Relaxed structures: Ba4PbAt4

Films of Ba4PbAt4 were cut with (001) or (110) faces. Each has the bulk's composition, and bare surfaces. Indices refer to the conventional cell of the ordered crystal (C2/m). The in-plane lattice was held at the bulk's, and all atoms relaxed.

Ba4PbAt4 (C2/m), relaxed in PBEsol (VASP):
{"group": "C2/m", "cell": {"a": 16.78, "b": 5.089, "c": 11.999, "beta": 118.45}, "sites": [["At", "4i", 0.1078, 0.5, 0.4171], ["At", "4i", 0.2003, 0, 0.7997], ["Ba", "4i", 0.087, 0.5, 0.9008], ["Ba", "4i", 0.1849, 0, 0.2845], ["Pb", "2a", 0, 0, 0]]}

Ba4PbAt4 (C2/m), relaxed in r2SCAN (VASP):
{"group": "C2/m", "cell": {"a": 17.166, "b": 5.172, "c": 12.32, "beta": 118.92}, "sites": [["At", "4i", 0.1096, 0.5, 0.4152], ["At", "4i", 0.1995, 0, 0.7995], ["Ba", "4i", 0.0853, 0.5, 0.9024], ["Ba", "4i", 0.1846, 0, 0.2818], ["Pb", "2a", 0, 0, 0]]}

The (001) surface of Ba4PbAt4 (C2/m), 10.6 Å film, relaxed in HSE06 (VASP):
9
Lattice="5.1782 0 0 -2.5891 8.6708 0 0 0 21.7901" pbc="T T F"
At 2.589 5.507 6.472
Ba 0 7.42 7.911
At 0 1.237 8.764
Ba 2.589 3.921 9.772
Pb 0 5.934 10.895
Ba 2.589 7.947 12.018
At 2.589 1.96 13.026
Ba 0 4.448 13.879
At 2.589 6.361 15.319

The (001) surface of Ba4PbAt4 (C2/m), 10.6 Å film, relaxed in PBEsol (VASP):
9
Lattice="5.0897 0 0 -2.5449 8.3884 0 0 0 21.7901" pbc="T T F"
At 2.545 5.208 6.539
Ba 0 7.152 7.909
At 0 1.203 8.762
Ba 2.545 3.723 9.811
Pb 0 5.741 10.895
Ba 2.545 7.758 11.979
At 2.545 1.89 13.028
Ba 0 4.329 13.881
At 2.545 6.274 15.251

The (001) surface of Ba4PbAt4 (C2/m), 10.6 Å film, relaxed in r2SCAN (VASP):
9
Lattice="5.172 0 0 -2.586 8.5918 0 0 0 21.7901" pbc="T T F"
At 2.586 5.355 6.458
Ba 0 7.314 7.88
At 0 1.232 8.715
Ba 2.586 3.847 9.797
Pb 0 5.88 10.895
Ba 2.586 7.912 11.993
At 2.586 1.936 13.075
Ba 0 4.446 13.91
At 2.586 6.405 15.332

The (110) surface of Ba4PbAt4 (C2/m), 9.6 Å film, relaxed in HSE06 (VASP):
18
Lattice="9.049 0.0565 0 -3.3095 10.9392 0 0 0 21.7843" pbc="T T F"
At 4.947 6.609 6.114
Ba 1.306 1.587 6.906
At -0.333 9.567 7.506
Ba 6.041 3.911 7.967
Pb 7.596 0.985 8.443
Ba 5.541 8.745 8.838
At 2.953 3.189 9.602
Ba 1.518 10.965 10.314
At 7.261 5.796 10.659
At 2.963 7.563 11.126
Ba -0.343 2.338 11.47
At -1.777 10.114 12.183
Ba 4.684 4.614 12.946
Pb 5.937 1.435 13.341
Ba 4.184 9.448 13.818
At 1.508 3.736 14.279
Ba 3.178 0.777 14.878
At 5.278 6.75 15.67

The (110) surface of Ba4PbAt4 (C2/m), 9.6 Å film, relaxed in PBEsol (VASP):
18
Lattice="8.7659 -0.0079 0 -3.2825 10.6854 0 0 0 21.7843" pbc="T T F"
At 4.147 6.326 6.382
Ba 1.383 1.631 6.987
At -0.397 9.285 7.485
Ba 5.847 3.828 7.989
Pb 7.394 0.945 8.494
Ba 5.266 8.459 8.9
At 2.877 3.114 9.755
Ba 1.358 10.64 10.293
At -1.671 5.681 10.63
At 2.717 7.277 11.154
Ba -0.313 2.318 11.491
At -1.831 9.843 12.03
Ba 4.546 4.491 12.884
Pb 5.7 1.32 13.291
Ba 3.965 9.121 13.796
At 1.443 3.673 14.3
Ba 2.946 0.641 14.797
At 5.665 6.624 15.402

The (110) surface of Ba4PbAt4 (C2/m), 9.6 Å film, relaxed in r2SCAN (VASP):
18
Lattice="8.9724 0.0374 0 -3.3044 10.9075 0 0 0 21.7843" pbc="T T F"
At 4.512 6.561 6.226
Ba 1.367 1.566 6.912
At -0.345 9.441 7.515
Ba 6.01 3.916 7.907
Pb 7.549 0.993 8.432
Ba 5.43 8.701 8.881
At 2.949 3.2 9.644
Ba 1.473 10.922 10.315
At -1.71 5.746 10.61
At 2.848 7.507 11.174
Ba -0.335 2.331 11.469
At -1.811 10.053 12.14
Ba 4.68 4.59 12.904
Pb 5.866 1.39 13.352
Ba 4.101 9.374 13.877
At 1.483 3.812 14.269
Ba 3.075 0.78 14.872
At 5.598 6.729 15.559
